Relaxed structures: Fm-3m BaTe(100) on P-1 Mg2V2O7(010)

4 cells of BaTe(100) on 2 of Mg2V2O7(010), with [011] along [100]; the film is strained by +3.8% and −1.1% in the plane and −0.1% along its normal. The learned potential PET-MAD placed the film on the substrate, for up to three pairs of terminations. DFT then relaxed up to 6 Å on each side of the interface, with the rest of the substrate held and the rest of the film rigid, and the same atoms of each slab alone.

The interface (24 Ba, 32 Mg, 112 O, 24 Te and 32 V atoms), relaxed in r2SCAN+rVV10:
224
Lattice="4.923 0 0 -0.4617 20.548 0 0 0 53.76" pbc="T T F"
O 3.651 6.496 6.942
O 0.959 16.77 6.942
O 0.828 4.541 7.24
O 3.058 14.815 7.24
O 2.112 9.638 7.394
O 4.343 19.912 7.394
O 3.275 1.698 7.645
O 0.583 11.972 7.645
V 4.575 5.521 7.936
V 1.882 15.795 7.936
Mg 2.213 3.339 7.982
Mg 3.523 8.284 7.978
Mg 4.443 13.613 7.982
Mg 0.831 18.558 7.978
V 3.833 0.293 8.378
V 1.14 10.568 8.378
O 3.541 4.525 8.896
O 0.322 6.905 8.856
O -0.201 9.642 8.927
O 0.849 14.799 8.896
O 2.552 17.179 8.856
O 2.029 19.916 8.927
O 4.856 0.701 9.838
O 1.529 2.942 9.785
O 2.676 8.094 9.765
O 2.164 10.975 9.838
O 3.759 13.216 9.785
O -0.017 18.368 9.765
V 1.302 7.221 10.289
V 3.533 17.495 10.289
V 0.685 1.934 10.832
V 2.915 12.208 10.832
Mg 2.928 4.213 10.855
O 1.729 5.773 10.901
Mg 3.815 9.348 10.861
Mg 0.236 14.487 10.855
O 3.96 16.047 10.901
Mg 1.122 19.622 10.861
O 0.33 8.04 11.424
O 2.56 18.314 11.424
O 4.227 2.744 11.549
O 1.535 13.018 11.549
O 1.766 0.925 11.695
O 3.996 11.199 11.695
O 4.107 5.251 12.168
O 1.415 15.525 12.168
O 1.684 3.433 12.386
O 3.914 13.707 12.386
O 2.953 8.487 12.558
O 0.261 18.761 12.558
V 0.252 4.233 13.034
V 2.482 14.507 13.034
Mg 3.009 1.974 13.067
Mg 4.419 7.114 13.074
Mg 0.316 12.248 13.067
Mg 1.727 17.388 13.074
O 4.213 0.418 13.191
O 1.521 10.692 13.191
V 2.02 9.242 13.772
V 4.25 19.516 13.772
O 0.945 5.619 13.921
O 3.176 15.893 13.921
O 4.389 3.264 14.166
O 1.696 13.538 14.166
O 0.665 8.324 14.283
O 2.896 18.598 14.283
O 3.351 6.908 14.835
O 0.659 17.182 14.835
O 2.32 1.694 14.952
O 4.551 11.968 14.952
O 3.071 9.613 15.197
O 0.379 19.887 15.197
V 1.996 5.99 15.345
V 4.227 16.264 15.345
O 2.495 4.54 15.927
O -0.197 14.814 15.927
Mg 4.521 8.118 16.044
Mg 1.828 18.392 16.044
V 1.534 0.725 16.083
Mg 3.7 2.984 16.051
V 3.765 10.999 16.083
Mg 1.008 13.258 16.051
O 1.063 6.745 16.559
O 3.294 17.019 16.559
O 0.102 1.525 16.732
O 2.333 11.799 16.732
O -0.077 9.968 16.94
O 2.153 20.242 16.94
O -0.045 4.024 17.34
O 2.186 14.298 17.34
O 2.468 2.193 17.548
O -0.224 12.467 17.548
O 3.737 7.248 17.721
O 1.045 17.522 17.721
Mg 3.793 0.734 18.23
V 1.036 2.994 18.197
Mg 0.28 5.875 18.236
Mg 1.101 11.008 18.23
V 3.267 13.268 18.197
Mg 2.511 16.149 18.236
O 2.305 9.453 18.353
O -0.387 19.727 18.353
V 2.804 8.002 18.935
V 0.112 18.276 18.935
O 1.729 4.379 19.083
O 3.96 14.653 19.083
O 0.25 2.025 19.328
O 2.481 12.299 19.328
O 1.45 7.085 19.446
O 3.68 17.359 19.446
O 4.136 5.668 19.997
O 1.443 15.942 19.997
O 3.104 0.454 20.114
O 0.412 10.728 20.114
O 3.856 8.374 20.36
O 1.163 18.648 20.36
V 2.781 4.751 20.508
V 0.088 15.025 20.508
O 3.28 3.3 21.09
O 0.587 13.574 21.09
Mg 4.484 1.745 21.213
Mg 0.382 6.878 21.206
V 4.549 9.759 21.246
Mg 1.792 12.019 21.213
Mg 2.613 17.152 21.206
V 1.857 20.034 21.246
O 1.848 5.505 21.722
O 4.079 15.78 21.722
O 0.876 0.254 21.901
O 3.133 10.568 21.909
O 0.686 8.734 22.119
O 2.949 18.999 22.089
O 0.731 2.777 22.497
O 3.019 13.067 22.556
O 3.212 0.944 22.699
O 0.573 11.222 22.693
O 4.439 5.919 22.802
O 1.848 16.295 22.927
V 1.799 1.758 23.375
Mg 0.99 4.61 23.404
O 3.031 8.191 23.432
Mg 1.882 9.795 23.42
V 4.095 12.023 23.387
Mg 3.339 14.925 23.413
Mg 4.117 20.043 23.398
O 0.514 18.551 23.739
V 3.488 6.714 23.97
O 2.5 3.141 24.245
V 0.965 17.033 24.179
O -0.012 13.305 24.308
O 0.965 0.881 24.529
O 3.306 11.079 24.531
O 2.148 5.845 24.576
O 4.507 16.134 24.618
O 2.437 14.536 25.23
O 3.272 19.965 25.191
O -0.086 4.393 25.261
O 4.64 7.049 25.285
O 1.181 9.686 25.328
O 2.046 17.211 25.616
V 3.433 3.534 25.735
V 1.047 13.664 25.721
V 0.26 8.505 26.153
V 2.36 18.927 26.192
Mg 0.067 0.458 26.391
O 3.875 2.104 26.438
Mg 1.043 5.708 26.359
Mg 2.671 10.704 26.427
Mg 3.525 15.822 26.393
O 1.542 12.326 26.594
O 2.422 4.318 26.848
O 0.2 14.58 26.824
O 0.97 19.649 26.817
O 3.832 9.146 26.887
O 1.296 7.664 27.177
O 3.294 18.611 27.495
Ba 1.111 13.5 29.237
Ba 2.186 3.124 29.257
Te 4.712 5.587 29.302
Te 3.612 11.162 29.322
Te 3.542 15.996 29.3
Ba 1.238 18.627 29.343
Te 4.549 0.729 29.423
Ba 2.353 8.049 29.451
Ba 4.365 0.616 32.837
Te 1.905 3.172 32.816
Ba 4.34 5.679 32.827
Te 1.714 8.309 32.825
Ba 4.034 10.935 32.789
Te 1.472 13.489 32.803
Ba 3.89 16.022 32.81
Te 1.432 18.587 32.827
Te 4.324 0.614 36.307
Ba 1.805 3.182 36.307
Te 4.209 5.751 36.307
Ba 1.69 8.319 36.307
Te 4.093 10.888 36.307
Ba 1.574 13.456 36.307
Te 3.978 16.024 36.307
Ba 1.459 18.593 36.307
Ba 4.324 0.614 39.814
Te 1.805 3.182 39.814
Ba 4.209 5.751 39.814
Te 1.69 8.319 39.814
Ba 4.093 10.888 39.814
Te 1.574 13.456 39.814
Ba 3.978 16.024 39.814
Te 1.459 18.593 39.814
Te 4.327 0.62 43.303
Ba 1.812 3.187 43.325
Te 4.212 5.757 43.303
Ba 1.697 8.324 43.325
Te 4.096 10.894 43.303
Ba 1.581 13.461 43.325
Te 3.981 16.031 43.303
Ba 1.466 18.598 43.325
Ba 4.332 0.615 46.711
Ba 4.216 5.752 46.711
Ba 4.101 10.889 46.711
Ba 3.985 16.026 46.711
Te 1.81 3.186 46.791
Te 1.695 8.323 46.791
Te 1.58 13.46 46.791
Te 1.464 18.597 46.791

The strained slab of Fm-3m BaTe(100) alone (24 Ba and 24 Te atoms), relaxed in r2SCAN+rVV10:
48
Lattice="4.923 0 0 -0.4617 20.548 0 0 0 30.72" pbc="T T F"
Te 4.331 0.614 6.63
Te 4.215 5.751 6.63
Te 4.1 10.888 6.63
Te 3.984 16.025 6.63
Ba 1.814 3.18 6.71
Ba 1.698 8.317 6.71
Ba 1.583 13.454 6.71
Ba 1.467 18.591 6.71
Ba 4.329 0.612 10.095
Te 1.808 3.182 10.117
Ba 4.214 5.749 10.095
Te 1.693 8.319 10.117
Ba 4.098 10.886 10.095
Te 1.577 13.456 10.117
Ba 3.983 16.023 10.095
Te 1.462 18.593 10.117
Te 4.326 0.609 13.606
Ba 1.807 3.178 13.606
Te 4.211 5.746 13.606
Ba 1.692 8.315 13.606
Te 4.096 10.883 13.606
Ba 1.576 13.451 13.606
Te 3.98 16.02 13.606
Ba 1.461 18.588 13.606
Ba 4.326 0.609 17.112
Te 1.807 3.178 17.112
Ba 4.211 5.746 17.112
Te 1.692 8.315 17.112
Ba 4.096 10.883 17.112
Te 1.576 13.451 17.112
Ba 3.98 16.02 17.112
Te 1.461 18.588 17.112
Te 4.329 0.616 20.602
Ba 1.814 3.182 20.624
Te 4.214 5.753 20.602
Ba 1.699 8.319 20.624
Te 4.098 10.89 20.602
Ba 1.583 13.456 20.624
Te 3.983 16.026 20.602
Ba 1.468 18.593 20.624
Ba 4.334 0.611 24.01
Ba 4.218 5.748 24.01
Ba 4.103 10.885 24.01
Ba 3.987 16.022 24.01
Te 1.813 3.181 24.09
Te 1.697 8.318 24.09
Te 1.582 13.456 24.09
Te 1.466 18.593 24.09
